Relaxed structures from a DFT study of the antiphase boundary on (1 2 1) with displacement vector 1/2[1 -1 1] in CsCl-type NiAl

They can include metastable forms and reference structures, such as a clean host or a free molecule. Learned potentials proposed many of the starting structures, and made any amorphous part.

The faulted cell (30 Al and 30 Ni atoms), relaxed in r2SCAN:
60
Lattice="4.05 0 0.0007 0 4.9602 0.0006 0.0057 0.0039 35.3662" pbc="T T T"
Ni 0 0 0
Al 0 2.48 0
Ni 2.025 1.658 1.166
Al 2.025 4.134 1.171
Al 0.001 0.821 2.336
Ni 0.001 3.303 2.339
Al 2.026 2.477 3.515
Ni 2.026 4.95 3.512
Ni 0.002 1.637 4.661
Al 0.002 4.121 4.678
Al 2.027 0.847 5.854
Ni 2.027 3.315 5.884
Al 0.003 2.407 6.992
Ni 0.003 4.92 6.97
Al 2.028 4.294 8.142
Ni 2.028 1.823 8.257
Ni 0.003 0.662 9.425
Al 0.004 3.151 9.54
Al 2.029 0.077 10.69
Ni 2.029 2.524 10.713
Al 0.004 1.637 11.828
Ni 0.004 4.13 11.798
Ni 2.029 0.847 13.02
Al 2.029 3.324 13.005
Al 0.005 0.008 14.167
Ni 0.005 2.494 14.171
Al 2.03 1.663 15.347
Ni 2.03 4.141 15.343
Ni 0.006 0.826 16.517
Al 0.005 3.31 16.512
Al 2.031 0.004 17.683
Ni 2.031 2.484 17.683
Ni 0.006 4.142 18.848
Al 0.006 1.658 18.853
Ni 2.031 0.827 20.023
Al 2.031 3.305 20.02
Ni 0.007 2.474 21.195
Al 0.007 4.96 21.199
Ni 2.032 4.121 22.346
Al 2.032 1.644 22.361
Al 0.008 3.331 23.537
Ni 0.007 0.838 23.568
Ni 2.033 2.444 24.653
Al 2.033 4.891 24.676
Al 0.008 1.817 25.825
Ni 0.009 4.306 25.94
Ni 2.033 3.145 27.109
Al 2.034 0.674 27.224
Ni 0.009 0.048 28.396
Al 0.009 2.561 28.374
Ni 2.034 1.653 29.482
Al 2.034 4.121 29.512
Al 0.01 0.848 30.688
Ni 0.01 3.331 30.704
Ni 2.035 0.018 31.855
Al 2.035 2.492 31.851
Ni 0.011 1.665 33.026
Al 0.011 4.147 33.029
Al 2.036 0.834 34.195
Ni 2.036 3.31 34.2
